Relaxed crystal structures

Zr2ON2 (C2/m), relaxed in r2SCAN:
{"group": "C2/m", "cell": {"a": 13.679, "b": 3.296, "c": 8.233, "beta": 100.35}, "sites": [["Zr", "4i", 0.1298, 0, 0.475], ["Zr", "4i", 0.1948, 0, 0.1313], ["Zr", "4i", 0.4686, 0, 0.1925], ["O", "2a", 0, 0, 0], ["O", "4i", 0.2899, 0, 0.3808], ["N", "4i", 0.0353, 0, 0.6568], ["N", "4i", 0.3275, 0, 0.0338], ["N", "4i", 0.3742, 0, 0.7126]]}

Sr2Zr7O16 (R-3), relaxed in HSEsol:
{"group": "R-3", "cell": {"a": 6.351, "c": 26.593}, "sites": [["Sr", "6c", 0, 0, 0.3335], ["Zr", "3a", 0, 0, 0], ["Zr", "18f", 0.0017, 0.3716, 0.885], ["O", "6c", 0, 0, 0.237], ["O", "6c", 0, 0, 0.4283], ["O", "18f", 0.0053, 0.2803, 0.9578], ["O", "18f", 0.0128, 0.2907, 0.1367]]}
